Relaxed structures from a DFT study of the gas-phase silylation MoOCl3 + Si2H6 → MoO(SiH3)Cl2 + SiH3Cl

They can include metastable forms and fragments. Learned potentials proposed many of the starting structures.

A free molecule (2 Cl, 3 H, 1 Mo, 1 O and 1 Si atoms, doublet), relaxed in ωB97X-D3(BJ):
8
pbc="F F F"
Mo 0.494 0.857 -0.936
Cl -1.422 2.038 -1.06
Cl 2.206 1.512 0.376
O 0.804 -0.238 -2.119
Si -0.393 -0.81 0.697
H -1.583 -1.478 0.115
H 0.664 -1.807 0.998
H -0.77 -0.074 1.93
